Relaxed surfaces of BaW6Br3Cl11 (P21)

Miller indices refer to the conventional cell with roughly a = 9.7 Å, b = 9.7 Å, c = 13.8 Å, beta = 90.3°. A slab's termination, or an adsorbate's site, needn't be the most stable one. Unless it was free, the lattice is the bulk crystal's, which may come from another functional.

A (001) slab (2 Ba, 6 Br, 22 Cl and 12 W atoms), relaxed in r2SCAN with the first 20 atoms held:
42
Lattice="9.7292 0 0 0 9.7136 0 0 0 30.9205" pbc="T T F"
W 7.003 6.419 12.411
W 6.422 3.883 12.538
Cl 1.07 4.24 12.8
Br 5.791 8.649 13.013
Br 4.294 2.58 13.312
Cl 9.072 7.238 13.558
W 8.545 4.796 13.741
Cl 7.961 2.359 13.798
Cl 6.246 5.36 14.545
Cl 1.776 9.562 14.905
Cl 9.489 4.705 16.015
Cl 5.018 0.504 16.375
Cl 3.304 7.216 17.122
W 2.72 9.653 17.179
Cl 2.193 2.381 17.362
Br 6.971 7.437 17.609
Br 5.474 3.792 17.907
Cl 0.465 9.097 18.12
W 4.842 8.74 18.383
W 4.262 1.563 18.51
Br 6.358 4.998 7.927
Cl 9.576 4.362 9.503
W 7.253 4.921 10.286
Cl 7.846 7.362 10.251
Cl 6.731 2.463 10.499
Cl 1.654 7.147 10.849
Cl 0.286 1.206 11.093
Cl 4.998 5.485 11.245
W 9.375 5.838 11.506
W 8.799 3.3 11.63
Ba 2.846 9.646 12.137
Ba 8.419 4.789 18.783
W 2.465 8.157 19.291
W 1.89 0.981 19.414
Cl 6.267 0.628 19.676
Cl 1.25 6.063 19.827
Cl 9.611 2.29 20.072
Cl 4.534 7.319 20.422
W 4.012 0.064 20.634
Cl 3.419 2.505 20.669
Cl 1.689 9.219 21.418
Br 4.907 0.141 22.993

A (001) slab (2 Ba, 6 Br, 22 Cl and 12 W atoms), relaxed in r2SCAN with the first 20 atoms held:
42
Lattice="9.7292 0 0 0 9.7136 0 0 0 30.754" pbc="T T F"
W 2.471 8.155 12.288
W 1.894 0.978 12.414
Cl 6.267 0.629 12.675
Cl 1.294 6.06 12.841
Cl 9.632 2.253 13.108
Cl 4.533 7.332 13.423
W 4.016 0.061 13.619
Cl 3.431 2.497 13.679
Cl 1.713 9.215 14.43
Br 6.983 4.984 14.739
Br 5.05 0.127 16.015
Cl 0.59 4.359 16.324
W 8.017 4.918 17.135
Cl 8.602 7.354 17.075
Cl 7.499 2.475 17.331
Cl 2.4 7.11 17.646
Cl 1.009 1.204 17.913
Cl 5.766 5.486 18.079
W 0.41 5.835 18.34
W 9.562 3.298 18.466
Cl 1.867 9.577 7.956
Cl 5.034 0.498 9.373
Cl 3.31 7.209 10.128
W 2.719 9.651 10.164
Cl 2.192 2.4 10.37
Br 6.984 7.394 10.625
Br 5.518 3.782 10.893
Cl 0.462 9.096 11.127
W 4.843 8.736 11.379
W 4.267 1.56 11.505
Ba 8.378 4.806 11.967
Ba 3.654 9.663 18.787
W 7.765 6.417 19.249
W 7.189 3.879 19.375
Cl 1.842 4.239 19.627
Br 6.514 8.639 19.861
Br 5.049 2.537 20.129
Cl 0.111 7.257 20.384
Cl 8.722 2.352 20.626
W 9.314 4.794 20.59
Cl 6.998 5.355 21.381
Cl 0.436 4.72 22.798

A (100) slab (4 Ba, 12 Br, 44 Cl and 24 W atoms), relaxed in r2SCAN with the first 58 atoms held:
84
Lattice="9.7136 0 0 0 13.8652 0 0 0 37.6634" pbc="T T F"
W 3.298 10.483 12.486
Cl 7.238 12.426 12.657
Cl 4.705 1.037 12.937
Cl 2.253 5.137 12.854
W 5.835 10.388 13.069
Cl 4.359 8.386 13.361
Cl 9.097 3.178 13.525
Cl 1.204 9.996 13.692
Cl 6.06 4.947 14.257
Cl 4.24 11.765 14.424
Cl 9.215 6.557 14.588
W 0.978 4.554 14.88
Cl 9.562 0.04 15.012
Cl 7.11 9.806 15.095
Cl 2.381 2.517 15.292
W 8.155 4.46 15.463
W 9.653 2.363 15.828
Cl 2.497 5.902 16.344
Ba 9.652 11.113 16.253
Cl 7.216 2.339 16.414
W 0.061 5.874 16.932
W 1.563 3.777 17.295
Cl 7.332 5.707 17.459
Br 2.58 12.454 17.614
Br 0.127 8.325 17.831
W 8.74 3.682 17.881
Cl 0.504 1.688 18.168
Cl 5.486 10.425 18.432
Br 3.792 3.243 18.538
Br 8.649 12.239 19.126
Cl 0.629 5.057 19.231
Cl 5.36 13.794 19.495
Br 4.984 7.157 19.832
W 3.883 11.799 19.782
Br 7.437 3.028 20.049
Cl 2.475 9.774 20.204
W 6.419 11.705 20.369
W 4.918 9.607 20.732
Cl 2.359 13.143 21.249
Cl 7.354 9.579 21.319
Ba 4.795 4.369 21.41
W 4.796 13.118 21.835
W 3.298 11.022 22.201
Cl 7.238 12.965 22.371
Cl 2.253 5.676 22.568
Cl 4.705 1.576 22.652
W 5.835 10.927 22.784
Cl 4.359 8.925 23.076
Cl 9.097 3.717 23.24
Cl 1.204 10.534 23.406
Cl 6.06 5.486 23.971
Cl 4.24 12.304 24.138
Cl 9.215 7.095 24.302
W 0.978 5.093 24.594
Cl 9.562 0.579 24.726
Cl 7.11 10.345 24.81
Cl 2.381 3.056 25.006
W 8.155 4.999 25.177
Br 2.602 11.874 7.974
Cl 5.492 9.838 8.734
Br 8.605 11.616 9.428
Cl 5.381 13.261 9.783
W 3.887 11.243 10.052
Br 5.075 6.5 10.192
Cl 2.488 9.206 10.49
W 6.438 11.145 10.647
W 4.924 9.053 11.026
Cl 2.363 12.598 11.537
Cl 7.354 9.016 11.631
Ba 4.725 3.864 11.864
W 4.8 12.563 12.107
W 9.657 2.919 25.556
Ba 9.581 11.617 25.8
Cl 2.497 6.466 26.032
Cl 7.22 2.884 26.126
W 0.068 6.428 26.637
W 1.581 4.336 27.016
Cl 7.345 6.276 27.173
Br 0.218 8.982 27.472
W 8.744 4.239 27.612
Cl 0.524 2.22 27.88
Br 3.748 3.865 28.235
Cl 0.635 5.644 28.929
Br 7.459 3.607 29.689

A (111) slab (4 Ba, 12 Br, 44 Cl and 24 W atoms), relaxed in r2SCAN with the first 48 atoms held:
84
Lattice="13.7481 0 0 6.3418 15.2231 0 0 0 31.7521" pbc="T T F"
W 11.089 7.104 12.236
W 11.239 4.518 12.504
Br 15.761 6.117 12.643
W 17.761 12.949 12.804
Cl 9.101 5.749 12.935
W 4.895 10.513 13.048
Cl 10.357 8.921 13.73
Cl 8.524 13.327 13.949
Cl 19.047 14.807 13.891
Cl 12.442 6.064 14.07
W 6.214 12.487 14.119
Cl 15.72 13.617 14.072
Br 5.647 5.756 14.151
Cl 10.731 2.927 14.315
W 16.496 11.252 14.326
Ba 11.189 11.812 14.279
Cl 6.993 10.115 14.358
Cl 3.848 2.506 14.478
Br 14.069 10.306 14.533
Cl 17.416 8.94 14.555
Br 12.328 14.785 14.682
W 17.812 13.228 15.393
Cl 7.202 2.81 15.612
W 4.951 10.791 15.638
Cl 14.406 2.458 15.982
W 5.062 4.043 16.036
W 5.208 1.457 16.3
Cl 2.896 5.185 16.568
Cl 6.199 12.738 16.609
W 2.97 2.69 16.804
Cl 16.621 11.541 16.812
Cl 3.183 0.208 17.083
Br 17.127 15.085 17.096
Cl 10.229 11.555 17.181
Ba 11.658 2.946 17.256
Br 5.669 9.232 17.601
Cl 6.23 5.485 17.708
Cl 12.362 5.89 17.689
Cl 12.961 9.335 17.885
W 6.443 3.01 17.988
Cl 9.624 8.147 18.083
Cl 6.515 0.513 18.219
W 4.204 4.245 18.487
W 4.354 1.659 18.755
Br 8.876 3.258 18.895
W 10.876 10.09 19.055
Cl 2.216 2.89 19.187
W 11.758 7.654 19.3
Br 12.392 8.552 7.903
Cl 10.686 5.348 8.234
Br 12.802 2.402 8.536
Cl 14.075 5.678 9.348
Cl 7.436 5.282 9.83
W 11.917 6.904 9.768
W 12.078 4.301 10.039
Cl 9.737 8.031 10.338
W 9.839 5.539 10.566
Cl 10.051 3.064 10.85
Cl 17.155 14.338 10.987
Ba 4.835 5.951 11.171
Cl 13.105 8.355 11.446
Cl 5.515 8.785 11.361
Cl 6.107 12.188 11.64
W 13.313 5.87 11.72
Cl 16.506 10.985 11.84
Cl 13.401 3.381 11.978
Cl 3.418 6.048 20.005
Cl 12.193 11.939 20.114
Cl 5.556 3.22 20.316
Cl 15.486 10.393 20.27
Cl 8.826 10.765 20.323
Ba 4.302 8.817 20.357
W 13.083 9.62 20.368
Cl 3.892 0.118 20.489
Cl 13.864 7.244 20.589
W 9.616 8.403 20.589
Cl 10.52 6.078 20.799
Br 7.127 7.507 20.9
W 10.941 10.383 21.652
W 11.823 7.928 21.898
Cl 13.084 9.877 22.847
Cl 9.749 8.693 23.062
Br 10.372 12.242 23.261
Br 12.494 6.436 23.831
